Relaxed surfaces of ThPd3 (Pm-3m)

Miller indices refer to the conventional cell with roughly a = 4.2 Å. A slab's termination, or an adsorbate's site, needn't be the most stable one. Unless it was free, the lattice is the bulk crystal's, which may come from another functional.

A (111) slab (18 Pd and 6 Th atoms), relaxed in r2SCAN:
24
Lattice="5.9363 0 0 2.9682 5.141 0 0 0 27.7375" pbc="T T F"
Th 0 0 7.78
Pd 2.968 0.006 7.911
Pd 1.49 2.567 7.911
Pd 4.447 2.567 7.911
Th 5.936 3.427 10.158
Pd 1.463 0.844 10.272
Pd 4.474 0.844 10.272
Pd 2.968 3.452 10.272
Th 2.968 1.714 12.662
Pd 5.936 1.719 12.672
Pd 4.457 4.282 12.672
Pd 7.416 4.282 12.672
Th 0 0 15.075
Pd 4.457 2.573 15.066
Pd 7.416 2.573 15.066
Pd 5.936 5.136 15.066
Pd 1.506 0.869 17.465
Pd 4.431 0.869 17.465
Pd 2.968 3.403 17.465
Th 5.936 3.427 17.579
Pd 5.936 1.707 19.827
Pd 4.447 4.287 19.827
Pd 7.426 4.287 19.827
Th 2.968 1.714 19.957

A (100) slab (12 Pd and 4 Th atoms), relaxed in r2SCAN with the first 8 atoms held:
16
Lattice="4.1976 0 0 0 4.1976 0 0 0 30.3117" pbc="T T F"
Pd 2.099 0 12.008
Pd 0 2.099 12.008
Th 0 0 14.106
Pd 2.099 2.099 14.106
Pd 2.099 0 16.205
Pd 0 2.099 16.205
Th 0 0 18.304
Pd 2.099 2.099 18.304
Pd 2.099 0 7.948
Pd 0 2.099 7.948
Th 0 0 9.79
Pd 2.099 2.099 9.957
Pd 2.099 0 20.368
Pd 0 2.099 20.368
Pd 2.099 2.099 22.276
Th 0 0 22.582

A (211) slab (42 Pd and 14 Th atoms), relaxed in r2SCAN:
56
Lattice="5.9363 0 0 0 14.541 0 0 0 27.6157" pbc="T T F"
Pd 1.472 0.108 8.063
Pd 4.465 0.108 8.063
Th 0 2.396 8.639
Th 0 9.811 8.748
Pd 2.968 2.492 8.828
Pd 2.968 9.875 8.94
Pd 1.462 4.833 9.61
Pd 4.474 4.833 9.61
Pd 1.45 12.131 9.583
Pd 4.487 12.131 9.583
Th 2.968 7.28 10.128
Pd 0 7.343 10.298
Th 2.968 0.055 10.393
Pd 0 0.016 10.494
Pd 1.455 2.438 11.295
Pd 4.481 2.438 11.295
Pd 1.452 9.654 11.274
Pd 4.484 9.654 11.274
Th 0 4.889 12.04
Pd 2.968 4.892 12.095
Th 0 12.121 12.095
Pd 2.968 12.1 12.147
Pd 1.508 7.279 12.89
Pd 4.429 7.279 12.89
Pd 1.488 14.525 13.004
Pd 4.449 14.525 13.004
Pd 0 2.423 13.808
Th 2.968 2.423 13.808
Pd 0 9.694 13.808
Th 2.968 9.694 13.808
Pd 1.488 4.863 14.612
Pd 4.449 4.863 14.612
Pd 1.508 12.109 14.725
Pd 4.429 12.109 14.725
Th 0 7.267 15.521
Pd 2.968 7.288 15.469
Pd 2.968 14.496 15.52
Th 0 14.499 15.576
Pd 1.455 2.409 16.321
Pd 4.481 2.409 16.321
Pd 1.452 9.734 16.342
Pd 4.484 9.734 16.342
Pd 0 4.831 17.122
Th 2.968 4.792 17.222
Pd 0 12.045 17.318
Th 2.968 12.108 17.488
Pd 1.462 0.014 18.006
Pd 4.474 0.014 18.006
Pd 1.45 7.257 18.032
Pd 4.487 7.257 18.032
Pd 2.968 9.513 18.676
Pd 2.968 2.355 18.787
Th 0 9.577 18.868
Th 0 2.451 18.977
Pd 1.472 4.739 19.552
Pd 4.465 4.739 19.552

A (110) slab (30 Pd and 10 Th atoms), relaxed in r2SCAN:
40
Lattice="5.9363 0 0 0 8.3952 0 0 0 30.4608" pbc="T T F"
Pd 1.54 6.296 8.109
Pd 4.397 6.296 8.109
Th 0 4.259 9.236
Th 0 8.334 9.236
Pd 2.968 4.209 9.458
Pd 2.968 8.383 9.458
Pd 1.437 2.099 10.687
Pd 4.5 2.099 10.687
Pd 1.444 6.296 10.9
Pd 4.492 6.296 10.9
Th 2.968 0.03 12.243
Th 2.968 4.168 12.243
Pd 0 0.049 12.25
Pd 0 4.149 12.25
Pd 1.487 2.099 13.761
Pd 4.449 2.099 13.761
Pd 1.483 6.296 13.771
Pd 4.454 6.296 13.771
Th 0 0 15.23
Pd 2.968 0 15.23
Th 0 4.198 15.23
Pd 2.968 4.198 15.23
Pd 1.483 2.099 16.69
Pd 4.454 2.099 16.69
Pd 1.487 6.296 16.7
Pd 4.449 6.296 16.7
Pd 0 4.246 18.21
Th 2.968 4.227 18.218
Pd 0 8.347 18.21
Th 2.968 8.366 18.218
Pd 1.444 2.099 19.56
Pd 4.492 2.099 19.56
Pd 1.437 6.296 19.774
Pd 4.5 6.296 19.774
Pd 2.968 0.012 21.003
Pd 2.968 4.186 21.003
Th 0 0.061 21.225
Th 0 4.136 21.225
Pd 1.54 2.099 22.352
Pd 4.397 2.099 22.352
